Relaxed surfaces of HfSi2O6 (C2/c)

Miller indices refer to the conventional cell with roughly a = 10.0 Å, b = 9.2 Å, c = 5.4 Å, beta = 109.3°. A slab's termination, or an adsorbate's site, needn't be the most stable one. Unless it was free, the lattice is the bulk crystal's, which may come from another functional.

A (110) slab (4 Hf, 24 O and 8 Si atoms), relaxed in r2SCAN+rVV10:
36
Lattice="5.3508 0 0 1.6287 6.4922 0 0 0 27.2545" pbc="T T F"
O 3.072 0.877 7.34
O 3.44 3.731 7.546
Hf 3.888 5.654 8.038
Si 3.196 2.258 8.233
O 2.243 6.472 8.576
O 1.788 2.309 9.083
O 4.472 2.076 9.243
Si 0.532 1.343 9.492
O 4.759 5.607 9.738
O 0.676 0.901 11.044
Si 4.712 4.944 11.206
O 3.341 4.092 11.311
O 6.028 4.035 11.372
Si 2.038 3.963 12.254
O 4.655 6.08 12.401
Hf 1.34 0.741 12.858
O 2.071 2.565 13.038
O 1.987 5.289 13.242
O 4.993 1.203 14.012
O 4.908 3.927 14.216
Hf 5.64 5.752 14.396
O 2.325 0.412 14.853
Si 4.942 2.529 15
O 3.638 2.4 15.943
O 0.951 2.458 15.882
Si 2.267 1.548 16.048
O 6.303 5.591 16.21
O 2.22 0.885 17.516
Si 6.447 5.149 17.763
O 2.508 4.417 18.012
O 5.191 4.183 18.171
O 4.736 0.021 18.679
Si 3.784 4.234 19.021
Hf 3.091 0.838 19.216
O 3.54 2.761 19.709
O 3.908 5.615 19.915

A (11-1) slab (6 Hf, 36 O and 12 Si atoms), relaxed in r2SCAN+rVV10:
54
Lattice="6.6934 0 0 -0.8068 7.4399 0 0 0 28.1855" pbc="T T F"
O 1.068 2.436 7.612
O 2.47 5.873 8.214
Si 0.473 1.445 8.719
O 3.582 3.379 8.722
Hf 1.76 4.024 8.672
O -0.085 7.308 8.814
O 5.578 1.683 8.945
O 6.18 4.225 9.131
Si 4.981 3.105 9.422
Si 2.712 6.37 9.754
O 1.235 2.153 10.102
Hf -0.528 5.972 10.221
O 3.164 0.422 10.321
O 4.222 6.09 10.257
O 1.599 5.287 10.384
O 4.683 3.107 11.017
Si 1.987 1.143 11.169
O 0.136 7.404 11.639
O -0.492 4.907 12.107
Si 5.209 3.642 12.438
O 2.448 1.931 12.496
O 5.948 2.453 13.212
O 4.036 4.242 13.383
O 2.194 6.121 13.44
Hf 0.246 6.256 13.505
O 4.786 6.747 13.787
Si 2.295 1.802 14.123
Si 3.592 5.638 14.063
O 1.101 0.693 14.398
Hf 5.641 1.184 14.68
O 3.692 1.319 14.745
O 1.851 3.198 14.803
O -0.061 4.987 14.973
Si 0.678 3.798 15.748
O 3.439 5.509 15.689
O 6.379 2.533 16.079
O 5.751 0.036 16.546
Si 3.9 6.297 17.016
O 1.203 4.333 17.168
O 4.288 2.153 17.801
O 1.665 1.35 17.929
O 2.722 7.018 17.865
Hf 6.415 1.468 17.964
O 4.652 5.287 18.084
Si 3.174 1.07 18.432
Si 0.906 4.335 18.764
O -0.293 3.215 19.055
O 0.308 5.757 19.24
O 5.972 0.132 19.372
Hf 4.127 3.416 19.513
O 2.305 4.06 19.463
Si 5.414 5.995 19.466
O 3.417 1.567 19.971
O 4.819 5.003 20.574

A (100) slab (6 Hf, 36 O and 12 Si atoms), relaxed in r2SCAN+rVV10:
54
Lattice="5.3508 0 0 0 9.109 0 0 0 30.8653" pbc="T T F"
O 4.691 4.392 7.415
O 2.015 4.717 7.415
Si 3.316 4.172 8.243
Si 0.641 4.937 8.243
O 3.033 2.786 9.027
O 0.358 6.323 9.027
O 0.708 4.014 9.64
O 3.383 5.095 9.64
Hf 2.395 3.571 10.796
Hf 5.07 5.538 10.796
O 0.673 4.033 12.019
O 3.348 5.076 12.019
O 4.418 0.038 12.081
O 3.01 2.233 12.09
O 0.334 6.876 12.09
O 1.743 9.071 12.081
Si 3.065 0.725 12.624
Si 0.389 8.384 12.624
Si 0.637 3.841 13.654
Si 3.312 5.268 13.654
O 0.623 2.3 14.112
O 3.299 6.809 14.112
O 1.997 4.52 14.203
O 4.673 4.589 14.203
O 3.025 0.587 14.276
O 0.349 8.522 14.276
Hf 1.338 1.038 15.433
Hf 4.013 8.071 15.433
O 5.001 0.587 16.589
O 2.326 8.522 16.589
O 0.678 4.52 16.662
O 3.354 4.589 16.662
O 2.052 2.3 16.753
O 4.727 6.809 16.753
Si 2.038 3.841 17.211
Si 4.714 5.268 17.211
Si 4.962 0.725 18.242
Si 2.286 8.384 18.242
O 3.608 0.038 18.784
O 5.017 2.233 18.775
O 2.003 4.033 18.846
O 4.678 5.076 18.846
O 2.341 6.876 18.775
O 0.933 9.071 18.784
Hf 0.281 3.571 20.069
Hf 2.956 5.538 20.069
O 1.967 4.014 21.225
O 4.643 5.095 21.225
O 4.993 2.786 21.839
O 2.318 6.323 21.839
Si 4.71 4.172 22.623
Si 2.035 4.937 22.623
O 3.336 4.392 23.45
O 0.66 4.717 23.45

A (110) slab (6 Hf, 36 O and 12 Si atoms), relaxed in r2SCAN+rVV10 with the first 24 atoms held:
54
Lattice="5.3508 0 0 1.6287 6.4922 0 0 0 33.7459" pbc="T T F"
Hf 1.338 0.732 12.883
O 2.033 2.566 12.931
O 1.999 5.27 13.263
O 4.981 1.222 13.991
O 4.947 3.926 14.323
Hf 5.642 5.76 14.371
O 2.305 0.383 14.844
Si 4.934 2.494 15.05
O 0.929 2.36 15.943
O 3.605 2.352 15.95
Si 2.259 1.462 16.098
O 6.337 5.837 16.204
O 2.271 0.757 17.542
Si 6.349 5.133 17.648
O 2.328 4.234 17.803
O 5.003 4.242 17.796
Si 3.674 4.1 18.696
O 6.303 6.211 18.902
Hf 2.966 0.834 19.375
O 3.661 2.668 19.423
O 3.627 5.372 19.755
O 1.258 1.324 20.483
O 1.225 4.028 20.815
Hf 1.92 5.862 20.863
O 3.051 0.889 7.341
O 3.421 3.729 7.581
Hf 3.866 5.664 8.03
Si 3.181 2.251 8.261
O 2.218 6.465 8.571
O 1.779 2.283 9.124
O 4.46 2.063 9.265
Si 0.515 1.317 9.518
O 4.747 5.669 9.725
O 0.651 0.838 11.06
Si 4.711 4.989 11.181
O 3.345 4.132 11.286
O 6.031 4.089 11.33
Si 2.033 3.989 12.212
O 4.665 6.087 12.409
O 3.943 0.507 21.337
Si 1.224 2.605 21.534
O 2.577 2.505 22.416
O 5.263 2.462 22.46
Si 3.897 1.606 22.565
O 2.606 5.756 22.686
O 3.861 0.925 24.021
Si 2.742 5.277 24.228
O 4.148 4.531 24.481
O 1.479 4.311 24.622
O 1.04 0.129 25.175
Si 5.427 4.343 25.485
Hf 4.742 0.93 25.716
O 5.188 2.865 26.165
O 5.557 5.705 26.405

A (111) slab (6 Hf, 36 O and 12 Si atoms), relaxed in r2SCAN+rVV10 with the first 18 atoms held:
54
Lattice="6.6934 0 0 -1.7971 9.3612 0 0 0 25.0893" pbc="T T F"
O 3.315 0.034 11.099
Si 4.882 6.788 11.253
O 1.089 1.364 11.354
O 5.754 3.531 11.463
Hf 1.192 3.461 12.057
O 3.139 3.264 12.181
O 4.334 5.593 12.187
O -1.132 7.921 12.166
Si 4.532 4.01 12.471
Si 1.978 9.116 12.618
O 5.168 0.501 12.909
O 0.948 5.205 12.924
O 2.176 7.532 12.903
Hf 0.422 0.303 13.032
O 2.553 0.233 13.626
O 0.525 2.4 13.735
Si 1.628 6.338 13.836
O 4.992 3.73 13.99
O 3.131 2.616 7.62
O -0.274 5.288 7.816
O 4.534 7.513 7.904
O 4.521 0.053 8.41
Si 4.244 1.607 8.41
Hf -0.224 7.168 8.445
O 5.612 2.395 8.548
O 1.805 7.097 8.49
Si 3.216 7.831 8.775
Si 2.73 3.445 9.039
O -0.252 9.156 9.153
Hf -0.791 4.201 9.301
O 3.873 4.497 9.356
O 3.166 1.947 9.784
O 1.315 3.745 9.802
O -0.675 6.224 10.206
Si 2.135 0.694 10.29
O 3.716 7.533 10.346
O 2.794 5.592 14.744
Si -0.521 3.07 14.799
O 0.491 6.901 14.883
O 0.299 0.02 15.288
O 5.141 1.817 15.306
O 2.637 8.629 15.733
Hf 0.607 8.925 15.788
O 0.069 3.97 15.936
Si 5.577 0.319 16.051
Si 3.294 5.295 16.314
O 2.696 1.37 16.541
Hf 0.041 5.958 16.645
O 4.704 6.029 16.599
Si 4.063 2.158 16.679
O 3.786 3.711 16.679
O 1.976 5.613 17.185
O 0.091 7.837 17.273
O 5.176 1.149 17.469
